Relaxed point defects in Ta3Si (P42/n)

Each is one defect in a periodic cell, named by the atoms that it adds and removes. Nearby atoms may have rearranged, and its site needn't be the most stable one. Unless it was free, the lattice is the bulk crystal's, which may come from another functional.

Mg in place of one Ta atom (MgSi16Ta47), relaxed in r2SCAN:
64
Lattice="0 0 10.3873 0 -10.1682 -5.1936 10.1682 0 5.1936" pbc="T T T"
Ta 2.761 -9.103 -2.72
Si 0.447 -7.968 -2.4
Ta 5.455 -9.516 -1.218
Si 2.86 -9.71 -0.164
Si 2.223 -5.544 -0.176
Ta 1.059 -7.83 0.126
Ta 4.026 -7.425 0.126
Ta 3.418 -3.572 1.125
Ta 1.663 -1.528 1.137
Ta 0.37 -4.442 1.213
Ta 9.507 -9.83 1.385
Ta 5.731 -5.456 1.372
Ta 6.602 -8.482 1.473
Ta 8.66 -6.748 1.46
Si 5.541 -2.856 2.43
Ta 2.756 -9.129 2.457
Ta 2.337 -6.129 2.46
Ta 7.816 -4.023 2.721
Si 0.491 -7.937 2.757
Si 4.611 -7.306 2.77
Ta 1.528 -3.415 3.736
Ta 3.564 -1.664 3.722
Ta 4.443 -4.703 3.819
Ta 0.646 -0.378 3.819
Ta 5.458 -9.522 3.977
Ta 6.753 -6.608 4.049
Ta 9.803 -5.724 3.955
Ta 8.491 -8.655 4.077
Si 2.861 -9.732 5.033
Si 2.223 -5.545 5.037
Ta 6.139 -2.729 5.057
Ta 9.104 -2.352 5.067
Si 7.938 -4.631 5.348
Mg 1.033 -7.849 5.356
Ta 4.016 -7.446 5.355
Si 7.308 -0.447 5.358
Ta 3.411 -3.553 6.32
Ta 1.663 -1.504 6.335
Ta 0.36 -4.403 6.412
Ta 4.718 -0.64 6.42
Ta 9.521 -9.794 6.567
Ta 8.664 -6.753 6.648
Ta 5.724 -5.467 6.551
Ta 6.605 -8.491 6.653
Si 5.541 -2.865 7.617
Si 9.703 -2.234 7.628
Ta 2.339 -6.155 7.66
Ta 7.806 -4.027 7.915
Ta 7.424 -1.061 7.926
Si 4.632 -7.302 7.96
Ta 1.52 -3.405 8.92
Ta 3.586 -1.679 8.926
Ta 4.438 -4.72 9.003
Ta 0.642 -0.382 9.019
Ta 9.806 -5.688 9.126
Ta 8.536 -8.634 9.276
Ta 6.761 -6.612 9.255
Ta 9.105 -2.337 10.248
Ta 6.138 -2.738 10.252
Si 7.944 -4.623 10.54
Si 7.31 -0.461 10.559
Ta 4.723 -0.648 11.61
Si 9.698 -2.219 12.823
Ta 7.424 -1.05 13.122

Mg in place of one Si atom (MgSi15Ta48), relaxed in r2SCAN:
64
Lattice="0 0 10.3873 0 -10.1682 -5.1936 10.1682 0 5.1936" pbc="T T T"
Ta 2.848 -9.143 -2.744
Mg 0.535 -7.893 -2.444
Ta 5.451 -9.525 -1.215
Si 2.843 -9.702 -0.165
Si 2.214 -5.556 -0.189
Ta 4.031 -7.43 0.133
Ta 1.046 -7.809 0.208
Ta 3.399 -3.568 1.138
Ta 1.658 -1.499 1.146
Ta 0.371 -4.441 1.225
Ta 9.495 -9.822 1.362
Ta 5.718 -5.454 1.374
Ta 6.6 -8.507 1.47
Ta 8.602 -6.738 1.452
Si 5.527 -2.859 2.435
Ta 2.732 -9.105 2.473
Ta 2.355 -6.144 2.464
Ta 7.791 -4.019 2.735
Si 0.436 -7.937 2.755
Si 4.63 -7.312 2.765
Ta 1.517 -3.413 3.733
Ta 3.57 -1.673 3.741
Ta 4.448 -4.718 3.823
Ta 0.65 -0.407 3.829
Ta 5.453 -9.532 3.969
Ta 9.778 -5.661 3.989
Ta 8.487 -8.66 4.075
Ta 6.762 -6.604 4.064
Si 2.862 -9.726 5.018
Si 2.218 -5.54 5.015
Ta 6.134 -2.728 5.061
Ta 9.102 -2.342 5.065
Ta 1.077 -7.847 5.233
Ta 4.017 -7.438 5.325
Si 7.922 -4.613 5.367
Si 7.303 -0.459 5.353
Ta 3.408 -3.567 6.328
Ta 1.664 -1.522 6.326
Ta 0.361 -4.482 6.438
Ta 4.708 -0.644 6.421
Ta 9.521 -9.807 6.571
Ta 5.732 -5.448 6.568
Ta 6.599 -8.51 6.654
Ta 8.635 -6.745 6.655
Ta 2.462 -6.071 7.617
Si 5.538 -2.858 7.625
Si 9.702 -2.238 7.629
Ta 7.807 -4.023 7.93
Ta 7.424 -1.064 7.917
Si 4.66 -7.305 7.964
Ta 1.529 -3.406 8.936
Ta 3.564 -1.675 8.913
Ta 4.455 -4.708 9.024
Ta 0.637 -0.378 9.005
Ta 8.495 -8.655 9.25
Ta 9.79 -5.717 9.16
Ta 6.766 -6.599 9.267
Ta 6.137 -2.739 10.262
Ta 9.106 -2.346 10.26
Si 7.31 -0.465 10.548
Si 7.938 -4.614 10.556
Ta 4.718 -0.656 11.603
Si 9.709 -2.249 12.824
Ta 7.427 -1.066 13.108
